Relaxed structures: Fm-3m SrF2(110) on Pnma Ca2GeO4(100)

3 cells of SrF2(110) on 2 of Ca2GeO4(100), with [1-1-2] along [010]; the film is strained by +4.7% and −4.3% in the plane and +0.1% along its normal. The learned potential PET-MAD placed the film on the substrate, for up to three pairs of terminations. DFT then relaxed up to 6 Å on each side of the interface, with the rest of the substrate held and the rest of the film rigid, and the same atoms of each slab alone.

The interface (32 Ca, 54 F, 16 Ge, 64 O and 27 Sr atoms), relaxed in r2SCAN+rVV10:
193
Lattice="0 6.7692 0 -10.4742 0 0 0 0 53.76" pbc="T T F"
Ca -7.684 1.692 7.002
Ca -2.446 1.692 7.002
O -6.757 3.599 7.384
O -1.519 3.599 7.384
O -6.757 6.556 7.387
O -1.52 6.556 7.387
Ge -7.42 5.076 8.092
Ge -2.183 5.076 8.092
O -9.137 5.077 8.291
O -3.9 5.077 8.291
O -8.989 1.69 8.696
O -3.752 1.69 8.696
Ca -10.427 3.426 9.195
Ca -5.19 3.426 9.195
Ca -10.427 6.723 9.2
Ca -5.19 6.723 9.2
O -6.658 5.074 9.72
O -1.421 5.074 9.72
O -6.468 1.692 10.207
O -1.231 1.692 10.207
Ge -8.203 1.691 10.325
Ge -2.966 1.691 10.325
O -8.97 0.299 11.076
O -3.733 0.299 11.076
O -8.972 3.083 11.075
O -3.735 3.083 11.075
Ca -7.875 5.076 11.659
Ca -2.638 5.076 11.659
Ca -5.279 1.692 12.34
Ca -0.042 1.692 12.34
O -6.369 3.677 12.982
O -1.132 3.677 12.982
O -6.369 6.477 12.982
O -1.132 6.477 12.982
O -9.088 5.077 13.791
Ge -5.597 5.077 13.752
O -3.851 5.077 13.791
Ge -0.36 5.077 13.752
O -9.364 1.692 14.318
O -4.126 1.692 14.318
Ca -7.856 0 14.845
Ca -2.619 0 14.845
Ca -7.856 3.385 14.845
Ca -2.619 3.385 14.845
O -6.348 5.077 15.373
O -1.111 5.077 15.373
Ge -10.114 1.692 15.939
O -6.623 1.692 15.9
Ge -4.877 1.692 15.939
O -1.386 1.692 15.9
O -9.342 0.292 16.709
O -4.105 0.292 16.709
O -9.342 3.092 16.709
O -4.105 3.092 16.709
Ca -10.432 5.077 17.351
Ca -5.195 5.077 17.351
Ca -7.814 1.692 18.017
Ca -2.577 1.692 18.017
O -6.724 3.677 18.659
O -1.487 3.677 18.659
O -6.724 6.477 18.659
O -1.487 6.477 18.659
Ge -7.495 5.077 19.429
Ge -2.258 5.077 19.429
O -9.242 5.077 19.468
O -4.005 5.077 19.468
O -8.966 1.692 19.995
O -3.729 1.692 19.995
Ca -5.237 0 20.523
Ca 0 0 20.523
Ca -5.237 3.385 20.523
Ca 0 3.385 20.523
O -6.745 5.077 21.05
O -1.508 5.077 21.05
Ge -8.216 1.692 21.616
O -6.469 1.692 21.577
Ge -2.979 1.692 21.616
O -1.232 1.692 21.577
O -8.987 0.292 22.387
O -3.75 0.292 22.387
O -8.987 3.092 22.387
O -3.75 3.092 22.387
Ca -7.898 5.077 23.028
Ca -2.66 5.077 23.028
Ca -5.278 1.698 23.706
Ca -0.032 1.691 23.685
O -6.372 3.686 24.312
O -1.086 3.701 24.287
O -6.363 6.475 24.317
O -1.107 6.47 24.314
Ge -5.603 5.076 25.067
Ge -0.336 5.086 25.09
O -9.072 5.084 25.194
O -3.866 5.063 25.163
O -9.233 1.687 25.583
O -4.045 1.714 25.617
Ca -2.557 3.341 26.097
Ca -7.793 0.041 26.204
Ca -2.589 0.014 26.171
Ca -7.81 3.353 26.228
O -6.376 5.072 26.702
O -1.126 5.057 26.708
O -1.317 1.693 26.971
Ge -10.084 1.669 27.137
O -6.505 1.722 27.094
Ge -4.784 1.675 27.247
O -4.165 0.188 27.912
O -9.486 0.247 27.999
O -9.421 3.045 28.028
O -3.978 3.077 28.029
Ca -4.975 4.989 28.364
Ca -10.32 4.984 28.538
F -6.024 3.828 30.18
Sr -10.053 1.485 30.309
F -0.765 3.819 30.273
Sr -3.158 3.33 30.427
F -2.048 1.274 30.539
F -4.227 5.631 30.499
F -9.282 5.78 30.47
F -7.671 1.382 30.615
Sr -6.854 6.004 30.704
Sr -3.165 0.144 32.383
F -9.338 2.541 32.431
F -4.17 2.458 32.398
Sr -6.704 2.572 32.418
F -2.304 4.623 32.441
F -5.781 0.254 32.533
F -0.555 0.252 32.469
Sr -10.258 4.764 32.495
F -7.649 4.813 32.563
F -2.318 1.318 34.454
Sr -10.198 1.375 34.48
F -7.616 1.429 34.462
F -5.785 3.616 34.492
Sr -3.225 3.596 34.495
F -0.656 3.647 34.522
F -9.288 5.865 34.521
F -4.104 5.886 34.487
Sr -6.695 5.909 34.552
F -5.801 0.218 36.534
Sr -3.213 0.243 36.534
F -0.627 0.27 36.534
F -9.293 2.475 36.534
Sr -6.705 2.5 36.534
F -4.118 2.526 36.534
F -2.31 4.731 36.534
Sr -10.196 4.756 36.534
F -7.61 4.783 36.534
F -2.31 1.347 38.578
Sr -10.196 1.371 38.578
F -7.61 1.398 38.578
F -5.801 3.603 38.578
Sr -3.213 3.628 38.578
F -0.627 3.654 38.578
F -9.293 5.859 38.578
Sr -6.705 5.884 38.578
F -4.118 5.911 38.578
F -5.801 0.218 40.622
Sr -3.213 0.243 40.622
F -0.627 0.27 40.622
F -9.293 2.475 40.622
Sr -6.705 2.5 40.622
F -4.118 2.526 40.622
F -2.31 4.731 40.622
Sr -10.196 4.756 40.622
F -7.61 4.783 40.622
Sr -10.198 1.372 42.647
Sr -3.215 3.628 42.647
Sr -6.706 5.885 42.647
F -2.308 1.344 42.681
F -7.608 1.403 42.679
F -5.8 3.601 42.681
F -0.625 3.659 42.679
F -9.291 5.857 42.681
F -4.117 5.915 42.679
F -5.801 0.221 44.687
F -0.627 0.264 44.688
F -9.293 2.477 44.687
F -4.118 2.52 44.688
F -2.31 4.734 44.687
F -7.609 4.777 44.688
Sr -3.214 0.242 44.769
Sr -6.705 2.498 44.769
Sr -10.196 4.755 44.769
Sr -10.197 1.369 46.607
Sr -3.214 3.626 46.607
Sr -6.705 5.882 46.607
F -7.686 1.346 46.724
F -2.231 1.396 46.731
F -0.703 3.602 46.724
F -5.723 3.652 46.731
F -9.214 5.909 46.731
F -4.195 5.859 46.724

The strained slab of Fm-3m SrF2(110) alone (54 F and 27 Sr atoms), relaxed in r2SCAN+rVV10:
81
Lattice="0 6.7692 0 -10.4742 0 0 0 0 30.24" pbc="T T F"
F -7.696 1.361 6.971
F -2.241 1.41 6.968
F -0.713 3.617 6.971
F -5.732 3.666 6.968
F -9.223 5.923 6.968
F -4.204 5.874 6.971
Sr -10.205 1.385 7.091
Sr -3.223 3.641 7.091
Sr -6.714 5.897 7.091
Sr -3.223 0.258 8.926
Sr -6.715 2.514 8.926
Sr -10.206 4.77 8.926
F -5.811 0.238 9.009
F -0.635 0.28 9.01
F -9.302 2.494 9.009
F -4.126 2.536 9.01
F -7.618 4.793 9.01
F -2.319 4.751 9.009
F -7.621 1.415 11.02
F -2.318 1.358 11.019
F -5.809 3.615 11.019
F -0.638 3.672 11.02
F -9.301 5.871 11.019
F -4.129 5.928 11.02
Sr -10.206 1.386 11.051
Sr -3.223 3.642 11.051
Sr -6.715 5.899 11.051
F -5.811 0.233 13.075
Sr -3.223 0.258 13.075
F -0.637 0.284 13.075
F -9.303 2.489 13.075
Sr -6.715 2.514 13.075
F -4.128 2.541 13.075
F -2.32 4.746 13.075
Sr -10.206 4.77 13.075
F -7.62 4.797 13.075
Sr -10.206 1.386 15.119
F -7.62 1.412 15.119
F -2.32 1.361 15.119
F -5.811 3.617 15.119
Sr -3.223 3.642 15.119
F -0.637 3.669 15.119
F -9.303 5.874 15.119
Sr -6.715 5.899 15.119
F -4.128 5.925 15.119
F -5.811 0.233 17.164
Sr -3.223 0.258 17.164
F -0.637 0.284 17.163
F -9.303 2.489 17.164
Sr -6.715 2.514 17.164
F -4.128 2.541 17.163
F -2.32 4.746 17.164
Sr -10.206 4.77 17.164
F -7.62 4.797 17.163
Sr -10.208 1.387 19.188
F -7.618 1.417 19.221
F -2.318 1.359 19.222
F -5.81 3.615 19.222
Sr -3.225 3.643 19.188
F -0.635 3.673 19.221
F -9.301 5.872 19.222
Sr -6.716 5.899 19.188
F -4.127 5.93 19.221
F -5.811 0.235 21.229
F -0.637 0.278 21.229
F -9.303 2.492 21.229
F -4.128 2.535 21.229
F -2.32 4.748 21.229
F -7.619 4.791 21.229
Sr -3.224 0.256 21.311
Sr -6.715 2.513 21.311
Sr -10.207 4.769 21.311
Sr -10.207 1.384 23.148
Sr -3.224 3.64 23.148
Sr -6.716 5.896 23.148
F -7.696 1.36 23.265
F -2.241 1.41 23.272
F -0.714 3.616 23.265
F -5.733 3.667 23.272
F -9.224 5.923 23.272
F -4.205 5.873 23.265
